Relaxed point defects in InGaAsP (R3m)

Each is one defect in a periodic cell, named by the atoms that it adds and removes. Nearby atoms may have rearranged, and its site needn't be the most stable one. Unless it was free, the lattice is the bulk crystal's, which may come from another functional.

P in place of one In atom (As12Ga12In11P13, charge +1, atomic moments summing to 0.6 μB), loosely relaxed in r2SCAN:
48
Lattice="-8.1855 2.3629 -6.687 -2.0464 -8.2703 -6.687 -10.2318 1.1815 6.687" pbc="T T T"
As -10.218 -5.901 -10.725
Ga -10.234 -3.531 -9.944
P -3.871 -7.207 -7.622
P -14.403 -3.559 -7.606
P -6.157 -3.557 -7.587
P -10.217 -3.472 -7.589
P -8.177 0.25 -7.62
In -16.439 -4.773 -6.673
In -12.295 -4.677 -6.738
In -8.221 -4.748 -6.696
In -10.22 -1.087 -6.687
As -12.277 -4.703 -4.102
As -8.214 -4.743 -4.05
As -4.11 -4.743 -4.054
As -14.334 -1.186 -4.069
As -10.235 -1.163 -4.055
As -6.162 -1.189 -4.054
As -12.264 2.352 -4.056
As -16.362 -4.738 -4.027
As -18.424 -1.167 -4.028
Ga -14.27 -5.932 -3.335
Ga -10.271 -5.93 -3.326
Ga -6.164 -5.917 -3.277
Ga -16.37 -2.362 -3.265
Ga -12.282 -2.351 -3.291
Ga -8.207 -2.38 -3.279
Ga -4.108 -2.373 -3.296
Ga -14.317 1.175 -3.29
Ga -10.217 1.191 -3.251
Ga -6.126 1.172 -3.256
P -10.433 -6.024 -0.923
P -12.287 -2.351 -0.933
P -8.237 -2.424 -0.921
P -4.112 -2.375 -0.939
P -14.32 1.167 -0.933
P -10.183 1.208 -0.904
P -6.067 1.157 -0.901
In -8.151 -0.039 -0.051
In -14.299 -3.562 -0.005
In -10.306 -3.582 0.013
In -6.163 -3.558 -0.021
In -16.375 0.029 -0.004
In -12.247 0.018 -0.045
In -4.003 -0.039 -0.001
As -12.299 -0.011 2.588
As -8.167 -0.01 2.585
Ga -10.227 -1.121 3.355
P -10.215 1.192 6.518

As in place of one In atom (As13Ga12In11P12, charge +1, atomic moments summing to 0.6 μB), loosely relaxed in r2SCAN:
48
Lattice="-8.1855 2.3629 -6.687 -2.0464 -8.2703 -6.687 -10.2318 1.1815 6.687" pbc="T T T"
As -10.23 -5.908 -10.667
Ga -10.238 -3.509 -9.95
P -3.977 -7.155 -7.627
P -14.369 -3.553 -7.609
P -6.15 -3.552 -7.596
P -10.218 -3.5 -7.597
P -8.184 0.131 -7.626
In -16.399 -4.759 -6.686
In -12.287 -4.699 -6.734
In -8.204 -4.738 -6.7
In -10.238 -1.127 -6.695
As -12.275 -4.714 -4.096
As -8.199 -4.734 -4.057
As -4.11 -4.735 -4.066
As -14.335 -1.185 -4.071
As -10.239 -1.18 -4.063
As -6.155 -1.192 -4.064
As -12.281 2.357 -4.064
As -16.362 -4.734 -4.042
As -18.421 -1.17 -4.043
Ga -14.283 -5.927 -3.33
Ga -10.251 -5.918 -3.323
Ga -6.154 -5.914 -3.277
Ga -16.37 -2.362 -3.269
Ga -12.287 -2.359 -3.289
Ga -8.2 -2.372 -3.278
Ga -4.104 -2.37 -3.293
Ga -14.326 1.175 -3.288
Ga -10.253 1.169 -3.262
Ga -6.109 1.158 -3.262
P -10.323 -5.961 -0.935
P -12.282 -2.357 -0.933
P -8.215 -2.398 -0.923
P -4.11 -2.375 -0.938
P -14.323 1.174 -0.931
P -10.206 1.195 -0.913
P -6.093 1.17 -0.909
As -12.263 -7.081 -0.049
In -10.274 -3.554 0.001
In -6.159 -3.555 -0.022
In -14.308 -3.549 -0.014
In -16.367 0.015 -0.012
In -12.263 0.009 -0.041
In -8.165 -0.022 -0.047
In -4.047 -0.035 -0.01
As -12.297 -0.01 2.594
As -8.174 -0.002 2.591
Ga -10.228 -1.135 3.358

Ga in place of one P atom (As12Ga13In12P11, charge -2), relaxed in r2SCAN:
48
Lattice="-8.1855 2.3629 -6.687 -2.0464 -8.2703 -6.687 -10.2318 1.1815 6.687" pbc="T T T"
As -10.27 -5.933 -10.717
Ga -10.209 -3.555 -9.962
P -4.123 -7.121 -7.563
P -10.215 -3.576 -7.605
P -14.282 -3.546 -7.633
P -6.074 -3.507 -7.618
P -8.232 -0.016 -7.564
In -20.433 -4.713 -6.685
In -16.39 -4.661 -6.709
In -12.283 -4.734 -6.725
In -8.117 -4.691 -6.745
In -10.255 -1.22 -6.709
As -12.299 -4.742 -4.106
As -8.179 -4.724 -4.132
As -4.078 -4.73 -4.074
As -18.414 -1.154 -4.052
As -14.317 -1.178 -4.079
As -10.245 -1.195 -4.065
As -6.136 -1.17 -4.076
As -12.294 2.359 -4.064
As -16.343 -4.738 -4.045
Ga -10.232 -5.916 -3.281
Ga -6.145 -5.89 -3.294
Ga -16.367 -2.36 -3.285
Ga -12.284 -2.393 -3.263
Ga -8.174 -2.378 -3.296
Ga -4.089 -2.362 -3.278
Ga -14.35 1.189 -3.264
Ga -6.135 1.202 -3.274
Ga -14.325 -5.907 -3.229
Ga -10.25 1.169 -3.24
Ga -10.243 -5.927 -0.942
P -12.241 -2.365 -0.908
P -4.099 -2.367 -0.918
P -8.169 -2.331 -0.948
P -14.306 1.214 -0.908
P -10.265 1.159 -0.891
P -6.153 1.205 -0.919
In -14.282 -3.562 -0.04
In -10.19 -3.607 -0.032
In -6.157 -3.553 -0.045
In -16.365 0.047 -0.041
In -12.327 -0.029 -0.019
In -8.193 -0.006 -0.042
In -4.129 -0.003 -0.021
As -12.279 -0.002 2.632
As -8.207 -0.019 2.577
Ga -10.23 -1.187 3.456

Ga in place of one P atom (As12Ga13In12P11, charge -1, atomic moments summing to 0.6 μB), loosely relaxed in r2SCAN:
48
Lattice="-8.1855 2.3629 -6.687 -2.0464 -8.2703 -6.687 -10.2318 1.1815 6.687" pbc="T T T"
In -10.2 -5.882 -13.274
As -10.231 -5.907 -10.66
Ga -10.223 -3.517 -9.938
P -4.055 -7.092 -7.572
P -14.359 -3.555 -7.631
P -10.231 -3.522 -7.592
P -6.115 -3.531 -7.623
P -8.168 0.04 -7.572
In -12.314 -4.703 -6.751
In -8.165 -4.72 -6.763
In -16.431 -4.771 -6.677
In -10.222 -1.164 -6.698
As -12.306 -4.72 -4.133
As -8.191 -4.733 -4.149
As -4.098 -4.727 -4.067
As -14.324 -1.184 -4.085
As -10.233 -1.183 -4.06
As -6.144 -1.189 -4.066
As -12.279 2.359 -4.06
As -16.341 -4.75 -4.031
As -18.422 -1.147 -4.03
Ga -10.259 -5.924 -3.364
Ga -6.167 -5.894 -3.294
Ga -16.37 -2.365 -3.289
Ga -12.283 -2.376 -3.279
Ga -8.187 -2.4 -3.294
Ga -4.09 -2.363 -3.279
Ga -14.336 1.179 -3.28
Ga -6.11 1.174 -3.254
Ga -14.3 -5.907 -3.248
Ga -10.246 1.172 -3.244
Ga -10.189 -5.891 -1.018
P -8.209 -2.4 -0.942
P -4.089 -2.364 -0.919
P -12.281 -2.328 -0.922
P -14.293 1.156 -0.923
P -10.226 1.181 -0.899
P -6.121 1.162 -0.907
In -8.183 -0.054 -0.062
In -10.302 -3.585 0.014
In -6.155 -3.559 -0.043
In -14.31 -3.53 -0.029
In -16.352 0.007 -0.029
In -12.278 -0.003 -0.012
In -4.073 -0.005 -0.011
As -12.274 0 2.635
As -8.192 -0.031 2.557
Ga -10.217 -1.162 3.44

Ga in place of one As atom (As11Ga13In12P12, charge -1, atomic moments summing to 0.6 μB), relaxed in r2SCAN:
48
Lattice="-8.1855 2.3629 -6.687 -2.0464 -8.2703 -6.687 -10.2318 1.1815 6.687" pbc="T T T"
Ga -10.234 -5.906 -10.713
Ga -10.201 -3.609 -10.004
P -4.09 -7.089 -7.625
P -14.315 -3.54 -7.612
P -10.216 -3.522 -7.614
P -6.132 -3.543 -7.612
P -8.185 -0.002 -7.628
In -16.368 -4.72 -6.706
In -12.255 -4.728 -6.741
In -8.192 -4.731 -6.716
In -4.097 -4.735 -6.692
In -10.228 -1.183 -6.7
In -6.151 -1.184 -6.694
In -8.217 2.34 -6.677
As -16.34 -4.734 -4.067
As -12.269 -4.749 -4.087
As -8.169 -4.717 -4.062
As -4.068 -4.726 -4.054
As -18.408 -1.154 -4.067
As -14.323 -1.181 -4.072
As -10.264 -1.205 -4.059
As -6.129 -1.16 -4.056
As -12.317 2.351 -4.06
Ga -10.226 1.188 -3.38
Ga -14.311 -5.915 -3.301
Ga -10.216 -5.9 -3.282
Ga -6.117 -5.909 -3.29
Ga -16.371 -2.365 -3.291
Ga -12.287 -2.392 -3.29
Ga -4.12 -2.377 -3.305
Ga -8.179 -2.343 -3.293
Ga -14.354 1.187 -3.29
Ga -6.178 1.241 -3.325
P -10.223 1.188 -0.972
P -10.241 -5.915 -0.914
P -12.277 -2.37 -0.927
P -8.179 -2.357 -0.927
P -4.078 -2.353 -0.932
P -14.332 1.185 -0.928
P -6.113 1.184 -0.933
In -12.268 0.006 -0.054
In -8.177 0.022 -0.057
In -10.225 -3.549 -0.02
In -6.127 -3.535 -0.033
In -4.093 0.007 -0.014
As -12.287 -0.005 2.601
As -8.2 0.018 2.598
Ga -10.231 -1.168 3.383

In in place of one P atom (As12Ga12In13P11, charge -2), loosely relaxed in r2SCAN:
48
Lattice="-8.1855 2.3629 -6.687 -2.0464 -8.2703 -6.687 -10.2318 1.1815 6.687" pbc="T T T"
As -10.285 -5.941 -10.667
Ga -10.213 -3.551 -9.959
P -14.248 -3.533 -7.654
P -10.204 -3.59 -7.608
P -6.039 -3.488 -7.624
P -4.161 -7.129 -7.545
P -8.256 -0.044 -7.548
In -12.276 -4.747 -6.75
In -8.08 -4.669 -6.776
In -16.277 -4.691 -6.652
In -10.277 -1.246 -6.707
In -8.274 2.308 -6.603
As -8.159 -4.714 -4.172
As -12.323 -4.736 -4.14
As -4.075 -4.729 -4.079
As -14.308 -1.174 -4.085
As -10.247 -1.199 -4.065
As -6.131 -1.168 -4.08
As -12.299 2.358 -4.063
As -16.327 -4.743 -4.006
As -18.409 -1.14 -4.011
Ga -10.23 -5.909 -3.427
Ga -6.143 -5.89 -3.31
Ga -16.35 -2.352 -3.284
Ga -12.279 -2.398 -3.267
Ga -8.172 -2.378 -3.314
Ga -4.091 -2.364 -3.276
Ga -14.354 1.196 -3.267
Ga -6.133 1.197 -3.27
Ga -14.316 -5.919 -3.205
Ga -10.267 1.159 -3.226
In -10.265 -5.936 -0.951
P -8.138 -2.307 -0.97
P -12.235 -2.369 -0.912
P -4.097 -2.367 -0.921
P -10.295 1.143 -0.885
P -14.307 1.219 -0.912
P -6.161 1.222 -0.919
In -8.202 0.008 -0.063
In -14.266 -3.569 -0.038
In -10.154 -3.49 0.028
In -6.149 -3.55 -0.048
In -12.357 -0.047 -0.015
In -4.164 -0.011 -0.017
In -16.365 0.063 -0.039
As -8.216 -0.04 2.546
As -12.286 -0.004 2.638
Ga -10.239 -1.174 3.477

In in place of one P atom (As12Ga12In13P11, charge -1, atomic moments summing to 0.6 μB), loosely relaxed in r2SCAN:
48
Lattice="-8.1855 2.3629 -6.687 -2.0464 -8.2703 -6.687 -10.2318 1.1815 6.687" pbc="T T T"
As -10.241 -5.914 -10.591
Ga -10.225 -3.503 -9.934
P -4.069 -7.104 -7.55
P -14.357 -3.553 -7.649
P -10.231 -3.525 -7.592
P -6.094 -3.52 -7.642
P -8.187 0.026 -7.55
In -12.319 -4.703 -6.776
In -8.144 -4.706 -6.809
In -10.237 -1.176 -6.696
In -16.339 -4.833 -6.616
In -8.242 2.329 -6.487
As -12.316 -4.71 -4.164
As -8.162 -4.716 -4.207
As -4.097 -4.725 -4.068
As -14.314 -1.178 -4.102
As -10.238 -1.181 -4.061
As -6.14 -1.188 -4.068
As -12.279 2.355 -4.06
As -16.317 -4.755 -3.99
As -18.416 -1.122 -3.992
Ga -10.228 -5.906 -3.513
Ga -6.169 -5.898 -3.31
Ga -16.35 -2.352 -3.302
Ga -12.281 -2.377 -3.286
Ga -8.191 -2.399 -3.313
Ga -4.089 -2.362 -3.274
Ga -14.337 1.182 -3.287
Ga -14.274 -5.916 -3.223
Ga -10.259 1.164 -3.22
Ga -6.099 1.165 -3.246
In -10.216 -5.907 -1.029
P -8.207 -2.394 -0.964
P -4.097 -2.368 -0.92
P -12.299 -2.318 -0.929
P -14.295 1.136 -0.93
P -10.245 1.17 -0.884
P -6.12 1.165 -0.905
In -6.163 -3.56 -0.055
In -8.185 -0.055 -0.088
In -14.31 -3.538 -0.027
In -16.358 0.008 -0.027
In -12.292 -0.01 -0.001
In -4.088 -0.012 -0.009
In -10.308 -3.473 0.069
As -8.189 -0.043 2.525
As -12.275 0 2.644
Ga -10.212 -1.135 3.464

In in place of one As atom (As11Ga12In13P12, charge -2), loosely relaxed in r2SCAN:
48
Lattice="-8.1855 2.3629 -6.687 -2.0464 -8.2703 -6.687 -10.2318 1.1815 6.687" pbc="T T T"
In -10.257 -5.922 -10.776
Ga -10.179 -3.532 -9.955
P -4.102 -7.097 -7.686
P -8.196 -0.006 -7.684
P -14.322 -3.544 -7.619
P -10.217 -3.482 -7.577
P -6.121 -3.536 -7.628
In -4.103 -4.77 -6.697
In -16.394 -4.715 -6.733
In -12.257 -4.724 -6.744
In -8.18 -4.723 -6.749
In -6.181 -1.17 -6.699
In -10.218 -1.146 -6.657
As -12.263 -4.752 -4.102
As -16.325 -4.724 -4.099
As -8.126 -4.69 -4.108
As -4.061 -4.728 -4.053
As -14.315 -1.177 -4.068
As -6.126 -1.151 -4.054
As -18.392 -1.141 -4.098
As -10.281 -1.202 -4.019
As -12.321 2.332 -4.019
Ga -10.166 -5.871 -3.355
Ga -14.317 -5.907 -3.335
Ga -6.106 -5.915 -3.296
Ga -16.358 -2.356 -3.308
Ga -12.285 -2.41 -3.283
Ga -4.149 -2.394 -3.283
Ga -8.175 -2.329 -3.298
Ga -14.37 1.199 -3.285
Ga -6.103 1.222 -3.266
Ga -10.262 1.164 -3.221
P -10.214 -5.9 -1.026
P -12.293 -2.385 -0.92
P -8.184 -2.36 -0.934
P -4.093 -2.364 -0.91
P -14.35 1.177 -0.922
P -10.285 1.151 -0.854
P -6.078 1.163 -0.89
In -8.175 0.018 -0.058
In -10.232 -3.573 -0.046
In -6.14 -3.543 -0.022
In -12.323 -0.027 0.011
In -4.054 -0.008 0.029
As -12.323 -0.026 2.635
As -8.201 0.026 2.585
Ga -10.229 -1.174 3.354
In -10.222 1.188 6.603

In in place of one As atom (As11Ga12In13P12, charge -1, atomic moments summing to 0.6 μB), loosely relaxed in r2SCAN:
48
Lattice="-8.1855 2.3629 -6.687 -2.0464 -8.2703 -6.687 -10.2318 1.1815 6.687" pbc="T T T"
In -10.249 -5.916 -10.735
Ga -10.185 -3.501 -9.966
P -4.116 -7.075 -7.656
P -8.185 -0.032 -7.659
P -14.316 -3.538 -7.606
P -10.212 -3.499 -7.588
P -6.127 -3.542 -7.614
In -16.373 -4.722 -6.714
In -12.253 -4.723 -6.746
In -8.184 -4.726 -6.721
In -4.095 -4.736 -6.685
In -10.23 -1.167 -6.674
In -6.15 -1.183 -6.688
As -12.259 -4.76 -4.096
As -16.31 -4.726 -4.08
As -8.147 -4.704 -4.072
As -14.321 -1.18 -4.068
As -6.121 -1.169 -4.051
As -18.385 -1.132 -4.08
As -4.071 -4.716 -4.048
As -10.282 -1.24 -4.039
As -12.359 2.353 -4.041
Ga -14.3 -5.916 -3.325
Ga -10.189 -5.883 -3.305
Ga -6.11 -5.904 -3.279
Ga -16.363 -2.36 -3.292
Ga -12.303 -2.419 -3.283
Ga -4.127 -2.382 -3.298
Ga -8.17 -2.338 -3.281
Ga -10.347 1.12 -3.332
Ga -14.388 1.187 -3.284
Ga -6.077 1.199 -3.284
P -10.227 -5.908 -0.947
P -12.28 -2.375 -0.923
P -8.177 -2.359 -0.921
P -4.079 -2.354 -0.924
P -14.338 1.183 -0.925
P -10.236 1.18 -0.947
P -6.092 1.177 -0.905
In -8.172 0.021 -0.062
In -10.228 -3.553 -0.027
In -6.126 -3.535 -0.024
In -12.281 -0.001 -0.039
In -4.081 -0.004 0.01
As -12.297 -0.011 2.608
As -8.207 0.034 2.589
Ga -10.227 -1.159 3.36
In -10.271 1.155 6.546
